Relaxed structures from a DFT study of In on Cd's site at the coherent twin boundary on (111) in CdTe (F-43m)

They can include metastable forms and reference structures, such as a clean host or a free molecule. Learned potentials proposed many of the starting structures, and made any amorphous part.

A guest at one site (Cd119InTe120, charge +1), relaxed in r2SCAN:
240
Lattice="13.9106 -8.0313 0 0 16.0625 0 0 0 37.8799" pbc="T T T"
Te 6.954 -4.015 2.827
Te 11.591 -4.016 2.827
Te -0.001 0 2.828
Te 4.636 0 2.827
Te 9.273 0 2.832
Te 2.318 4.016 2.827
Te 6.955 4.016 2.827
Te 11.591 4.015 2.827
Te -0.001 8.03 2.827
Te 4.636 8.031 2.832
Te 9.272 8.031 2.827
Te 2.318 12.046 2.827
Cd 9.272 -5.354 3.761
Cd 2.318 -1.339 3.76
Cd 6.953 -1.339 3.765
Cd 11.592 -1.339 3.765
Cd -0.001 2.678 3.76
Cd 4.636 2.677 3.761
Cd 9.273 2.678 3.765
Cd 2.316 6.692 3.765
Cd 6.955 6.692 3.765
Cd 11.59 6.692 3.76
Cd -0.001 10.707 3.761
Cd 4.636 10.71 3.765
Te 9.269 -5.353 6.609
Te 13.909 -5.353 6.611
Te 2.318 -1.339 6.611
Te 6.95 -1.339 6.614
Te 11.593 -1.342 6.614
Te 4.638 2.679 6.609
Te 9.274 2.681 6.614
Te 13.909 2.674 6.609
Te 2.315 6.69 6.614
Te 6.958 6.692 6.614
Te 11.59 6.692 6.611
Te 4.634 10.712 6.614
Cd 11.589 -6.692 7.536
Cd 9.271 -2.675 7.546
Cd 2.319 1.34 7.536
Cd 6.956 1.339 7.547
Cd 11.59 1.336 7.546
Cd 4.637 5.356 7.546
Cd 2.318 9.368 7.547
Cd 6.951 9.37 7.546
Cd -0.001 13.383 7.536
Cd 4.633 -2.676 7.558
Cd 13.909 -2.68 7.559
Cd 9.275 5.356 7.558
Te 11.577 -6.685 10.399
Te 4.628 -2.673 10.421
Te 9.264 -2.672 10.402
Te 13.909 -2.685 10.421
Te 2.33 1.346 10.4
Te 6.962 1.343 10.402
Te 11.59 1.33 10.402
Te 13.908 5.339 10.4
Te 4.643 5.36 10.402
Te 9.279 5.358 10.42
Te 2.317 9.361 10.402
Te 6.945 9.374 10.402
Cd 13.909 -5.372 11.301
Cd 9.254 -5.343 11.336
Cd 2.3 -1.329 11.301
Cd 6.952 -1.329 11.346
Cd 11.583 -1.344 11.346
Cd 4.653 2.688 11.336
Cd 9.281 2.674 11.346
Cd 13.909 2.657 11.336
Cd 2.323 6.687 11.346
Cd 6.955 6.702 11.346
Cd 11.606 6.703 11.301
Cd 4.627 10.706 11.346
Te 9.26 -5.346 14.183
Te 2.308 -1.332 14.199
Te 6.944 -1.334 14.192
Te 11.593 -1.348 14.192
Te -0.001 2.667 14.198
Te 4.649 2.685 14.184
Te 9.281 2.685 14.192
Te 2.316 6.683 14.192
Te 6.964 6.697 14.192
Te 11.601 6.699 14.199
Te -0.001 10.694 14.184
Te 4.628 10.716 14.192
In -0.001 0.001 15.147
Cd 9.273 0.001 15.145
Cd 4.636 8.032 15.145
Cd 6.942 -4.008 15.154
Cd 11.545 -4.006 15.17
Cd 4.666 0.036 15.17
Cd 2.363 4.025 15.17
Cd 6.967 4.024 15.153
Cd 11.607 3.972 15.169
Cd -0.001 8.018 15.154
Cd 9.242 8.067 15.169
Cd 2.302 12.004 15.17
Te 6.961 -4.018 17.985
Te 11.596 -4.002 17.992
Te 0 0 17.973
Te 4.646 -0.008 17.992
Te 9.274 0.001 17.98
Te 2.315 4.029 17.992
Te 6.95 4.013 17.985
Te 11.58 4.013 17.992
Te 0 8.039 17.985
Te 4.637 8.032 17.98
Te 9.265 8.023 17.992
Te 2.331 12.044 17.992
Cd 11.548 -6.666 18.94
Cd 9.267 -2.668 18.949
Cd 6.966 1.341 18.949
Cd 11.589 1.329 18.949
Cd 2.363 1.365 18.941
Cd 4.644 5.363 18.949
Cd 2.322 9.36 18.949
Cd 6.945 9.372 18.949
Cd 0.001 13.334 18.941
Cd 4.653 -2.685 18.957
Cd 9.258 5.346 18.956
Cd 0 5.373 18.957
Te 11.603 -6.698 21.762
Te 4.643 -2.68 21.781
Te 9.279 -2.677 21.776
Te 2.31 1.333 21.763
Te 6.954 1.335 21.776
Te 11.592 1.342 21.776
Te 0.001 5.36 21.781
Te 4.634 5.354 21.776
Te 9.27 5.351 21.781
Te 2.321 9.373 21.776
Te 6.959 9.367 21.776
Te 0.001 13.397 21.763
Cd 9.279 -5.357 22.723
Cd 2.326 -1.342 22.73
Cd 6.962 -1.34 22.735
Cd 11.592 -1.333 22.735
Cd 0.001 2.684 22.73
Cd 4.634 2.675 22.724
Cd 9.271 2.673 22.735
Cd 2.321 6.698 22.735
Cd 6.951 6.691 22.735
Cd 11.587 6.689 22.73
Cd 0.001 10.713 22.724
Cd 4.642 10.704 22.735
Te 9.279 -5.357 25.554
Te 2.319 -1.339 25.557
Te 6.958 -1.34 25.564
Te 11.594 -1.338 25.563
Te 0.002 2.676 25.557
Te 4.634 2.674 25.554
Te 9.274 2.676 25.563
Te 2.32 6.694 25.563
Te 6.955 6.691 25.563
Te 11.594 6.692 25.557
Te 0.002 10.713 25.554
Te 4.64 10.707 25.563
Cd 6.961 -4.019 26.515
Cd 11.594 -4.016 26.516
Cd 0.001 -0.001 26.516
Cd 4.639 -0.001 26.516
Cd 9.275 -0.001 26.52
Cd 2.319 4.015 26.516
Cd 6.952 4.012 26.515
Cd 11.593 4.015 26.516
Cd 0.002 8.036 26.515
Cd 4.638 8.03 26.52
Cd 9.275 8.03 26.516
Cd 2.321 12.046 26.516
Te 6.958 -4.018 29.353
Te 11.593 -4.017 29.354
Te 0.001 -0.001 29.353
Te 4.638 -0.001 29.354
Te 9.275 -0.001 29.357
Te 2.319 4.014 29.354
Te 6.955 4.014 29.354
Te 11.593 4.015 29.354
Te 0.001 8.032 29.353
Te 4.638 8.03 29.357
Te 9.275 8.03 29.354
Te 2.319 12.046 29.354
Cd 9.276 -5.356 30.304
Cd 2.319 -1.34 30.303
Cd 6.956 -1.341 30.303
Cd 11.594 -1.34 30.303
Cd 0.001 2.676 30.303
Cd 4.637 2.676 30.304
Cd 9.274 2.677 30.303
Cd 2.318 6.692 30.303
Cd 6.957 6.691 30.303
Cd 11.593 6.692 30.302
Cd 0.001 10.708 30.304
Cd 4.639 10.708 30.303
Te 9.274 -5.355 33.14
Te 2.319 -1.339 33.139
Te 6.955 -1.339 33.139
Te 11.593 -1.34 33.139
Te 0 2.676 33.139
Te 4.637 2.676 33.14
Te 9.274 2.677 33.139
Te 2.319 6.692 33.139
Te 6.956 6.692 33.139
Te 11.593 6.692 33.138
Te 0 10.708 33.14
Te 4.637 10.708 33.139
Cd 11.593 -6.694 34.082
Cd 4.637 -2.678 34.082
Cd 9.274 -2.677 34.083
Cd 2.319 1.338 34.083
Cd 6.956 1.338 34.083
Cd 11.592 1.337 34.083
Cd 0 5.353 34.082
Cd 4.637 5.354 34.083
Cd 9.274 5.354 34.082
Cd 2.319 9.369 34.083
Cd 6.955 9.369 34.083
Cd 0 13.385 34.083
Te 11.592 -6.693 36.923
Te 4.636 -2.677 36.923
Te 9.273 -2.677 36.924
Te 2.318 1.338 36.923
Te 6.956 1.338 36.924
Te 11.591 1.337 36.924
Te 0 5.354 36.923
Te 4.637 5.355 36.924
Te 9.274 5.354 36.923
Te 2.319 9.369 36.924
Te 6.954 9.369 36.924
Te 0 13.385 36.923
Cd 6.955 -4.016 37.862
Cd 11.592 -4.016 37.862
Cd 0 0 37.863
Cd 4.637 0 37.862
Cd 9.273 0 37.866
Cd 2.318 4.015 37.862
Cd 6.955 4.015 37.862
Cd 11.592 4.015 37.862
Cd 0 8.031 37.862
Cd 4.636 8.031 37.866
Cd 9.273 8.031 37.862
Cd 2.318 12.046 37.862

A guest at one site (Cd119InTe120, charge +1), relaxed in r2SCAN:
240
Lattice="13.9106 -8.0313 0 0 16.0625 0 0 0 37.8799" pbc="T T T"
Cd 6.968 -4.023 0
Cd 11.608 -3.97 0.015
Cd 4.668 -0.035 0.015
Cd 6.943 4.009 -0.001
Cd 11.547 4.007 0.016
Cd 2.304 4.059 0.015
Cd 0.001 8.046 -0.001
Cd 9.245 7.996 0.016
Cd 2.365 12.038 0.015
Te 6.95 -4.012 2.831
Te 11.58 -4.013 2.838
Te 0.001 0 2.82
Te 4.646 0.009 2.838
Te 9.274 0 2.825
Te 2.331 4.019 2.837
Te 6.961 4.019 2.831
Te 11.596 4.004 2.838
Te 0 8.025 2.831
Te 4.637 8.031 2.825
Te 9.265 8.04 2.838
Te 2.316 12.034 2.838
Cd 9.259 -5.345 3.801
Cd 2.364 -1.365 3.787
Cd 6.966 -1.34 3.795
Cd 11.589 -1.328 3.795
Cd 0 2.73 3.787
Cd 4.653 2.686 3.801
Cd 9.267 2.669 3.795
Cd 2.322 6.703 3.794
Cd 6.945 6.691 3.795
Cd 11.548 6.667 3.787
Cd 0 10.69 3.801
Cd 4.644 10.7 3.795
Te 9.269 -5.351 6.625
Te 2.309 -1.333 6.608
Te 6.953 -1.335 6.621
Te 11.591 -1.342 6.621
Te 0 2.666 6.608
Te 4.642 2.68 6.625
Te 9.278 2.677 6.621
Te 2.32 6.689 6.621
Te 6.958 6.696 6.621
Te 11.602 6.698 6.608
Te 0 10.703 6.625
Te 4.633 10.708 6.621
Cd 11.586 -6.689 7.58
Cd 4.633 -2.675 7.573
Cd 9.27 -2.674 7.585
Cd 2.325 1.342 7.58
Cd 6.96 1.34 7.585
Cd 11.591 1.334 7.585
Cd 0 5.35 7.573
Cd 4.641 5.357 7.584
Cd 9.278 5.356 7.573
Cd 2.319 9.365 7.584
Cd 6.951 9.371 7.585
Cd 0 13.378 7.58
Te 11.592 -6.693 10.413
Te 4.634 -2.676 10.409
Te 9.273 -2.677 10.418
Te 2.318 1.338 10.412
Te 6.956 1.339 10.418
Te 11.592 1.337 10.418
Te 0 5.351 10.409
Te 4.638 5.354 10.418
Te 9.277 5.356 10.409
Te 2.318 9.369 10.418
Te 6.954 9.37 10.418
Te 0 13.386 10.413
Cd 9.274 -5.354 11.368
Cd 2.318 -1.338 11.368
Cd 6.952 -1.339 11.367
Cd 11.594 -1.341 11.367
Cd 0 2.677 11.368
Cd 4.637 2.677 11.368
Cd 9.275 2.679 11.367
Cd 2.317 6.69 11.367
Cd 6.958 6.692 11.367
Cd 11.592 6.693 11.368
Cd 0 10.708 11.368
Cd 4.636 10.711 11.367
Te 9.274 -5.355 14.201
Te 2.318 -1.338 14.199
Te 6.954 -1.339 14.2
Te 11.593 -1.339 14.2
Te 0 2.677 14.2
Te 4.636 2.677 14.2
Te 9.274 2.678 14.2
Te 2.317 6.692 14.2
Te 6.956 6.692 14.2
Te 11.592 6.693 14.2
Te 0 10.709 14.2
Te 4.637 10.709 14.2
Cd 6.956 -4.016 15.148
Cd 11.592 -4.016 15.149
Cd 0 0 15.148
Cd 4.637 0 15.148
Cd 9.274 0 15.146
Cd 2.318 4.016 15.148
Cd 6.955 4.015 15.148
Cd 11.592 4.016 15.149
Cd 0 8.032 15.148
Cd 4.637 8.031 15.146
Cd 9.273 8.031 15.149
Cd 2.318 12.047 15.149
Te 6.955 -4.016 17.985
Te 11.592 -4.016 17.985
Te 0 0 17.985
Te 4.637 0 17.985
Te 9.274 0 17.983
Te 2.318 4.016 17.985
Te 6.955 4.016 17.985
Te 11.592 4.016 17.985
Te 0 8.032 17.985
Te 4.637 8.031 17.983
Te 9.274 8.031 17.985
Te 2.318 12.047 17.985
Cd 11.592 -6.693 18.929
Cd 4.637 -2.677 18.928
Cd 9.274 -2.677 18.929
Cd 2.318 1.339 18.929
Cd 6.956 1.338 18.928
Cd 11.592 1.338 18.928
Cd 0 5.354 18.928
Cd 4.637 5.355 18.928
Cd 9.273 5.354 18.929
Cd 2.319 9.37 18.928
Cd 6.955 9.37 18.929
Cd 0 13.386 18.929
Te 11.592 -6.693 21.77
Te 4.637 -2.677 21.769
Te 9.274 -2.677 21.77
Te 2.318 1.338 21.77
Te 6.956 1.338 21.769
Te 11.592 1.338 21.769
Te 0 5.354 21.769
Te 4.637 5.355 21.769
Te 9.274 5.354 21.769
Te 2.319 9.37 21.77
Te 6.955 9.369 21.77
Te 0 13.386 21.77
Cd 9.273 -5.354 22.708
Cd 2.319 -1.339 22.71
Cd 6.955 -1.339 22.709
Cd 11.593 -1.339 22.709
Cd 0 2.677 22.71
Cd 4.637 2.677 22.707
Cd 9.273 2.677 22.709
Cd 2.318 6.693 22.709
Cd 6.956 6.692 22.709
Cd 11.592 6.693 22.71
Cd 0 10.708 22.707
Cd 4.637 10.709 22.709
Te 9.274 -5.355 25.553
Te 2.319 -1.339 25.555
Te 6.955 -1.34 25.554
Te 11.594 -1.338 25.554
Te 0 2.677 25.555
Te 4.636 2.677 25.552
Te 9.273 2.678 25.554
Te 2.317 6.693 25.554
Te 6.956 6.691 25.554
Te 11.592 6.692 25.555
Te 0 10.709 25.552
Te 4.638 10.709 25.554
Cd 6.958 -4.017 26.496
Cd 11.591 -4.016 26.493
Cd 0 0 26.492
Cd 4.638 0 26.493
Cd 9.274 0 26.489
Cd 2.319 4.016 26.493
Cd 6.953 4.014 26.496
Cd 11.592 4.014 26.494
Cd 0 8.034 26.496
Cd 4.637 8.031 26.489
Cd 9.273 8.032 26.494
Cd 2.318 12.046 26.493
Te 11.591 -4.013 29.348
Te 0.001 0 29.348
Te 4.64 0 29.348
Te 9.274 0 29.342
Te 2.321 4.018 29.348
Te 11.591 4.013 29.349
Te 4.637 8.031 29.342
Te 9.271 8.032 29.349
Te 2.32 12.044 29.348
Te 6.962 -4.019 29.351
Te 6.949 4.012 29.35
Te 0 8.038 29.35
Cd 9.279 -5.357 30.291
Cd 2.321 -1.34 30.268
Cd 6.959 -1.341 30.278
Cd 11.593 -1.334 30.278
Cd 0 2.68 30.268
Cd 4.632 2.674 30.29
Cd 9.27 2.675 30.278
Cd 2.319 6.697 30.278
Cd 6.952 6.69 30.278
Cd 11.59 6.691 30.268
Cd 0 10.714 30.291
Cd 4.641 10.706 30.278
Te 9.282 -5.358 33.147
Te 2.332 -1.346 33.126
Te 6.964 -1.342 33.128
Te 11.592 -1.329 33.128
Te 0 2.692 33.126
Te 4.63 2.673 33.146
Te 9.266 2.672 33.128
Te 2.32 6.702 33.127
Te 6.948 6.689 33.128
Te 11.58 6.686 33.126
Te 0.001 10.716 33.147
Te 4.645 10.703 33.128
Cd 11.609 -6.702 34.029
Cd 2.303 1.33 34.026
Cd 0 13.404 34.027
Cd 4.656 -2.688 34.061
Cd 9.283 -2.674 34.071
Cd 6.954 1.33 34.071
Cd 11.586 1.345 34.071
Cd 9.256 5.344 34.061
Cd 0 5.375 34.061
Cd 4.629 5.357 34.071
Cd 2.326 9.376 34.071
Cd 6.958 9.361 34.071
Te 11.603 -6.698 36.926
Te 4.651 -2.685 36.909
Te 9.282 -2.684 36.918
Te 2.31 1.333 36.925
Te 6.946 1.335 36.918
Te 11.594 1.349 36.918
Te 4.629 5.348 36.917
Te 9.262 5.347 36.909
Te 0.001 5.369 36.909
Te 2.318 9.38 36.918
Te 6.966 9.366 36.918
Te 0.001 13.396 36.925
In 0.002 -0.001 37.874
Cd 9.274 0 37.871
Cd 4.638 8.031 37.871
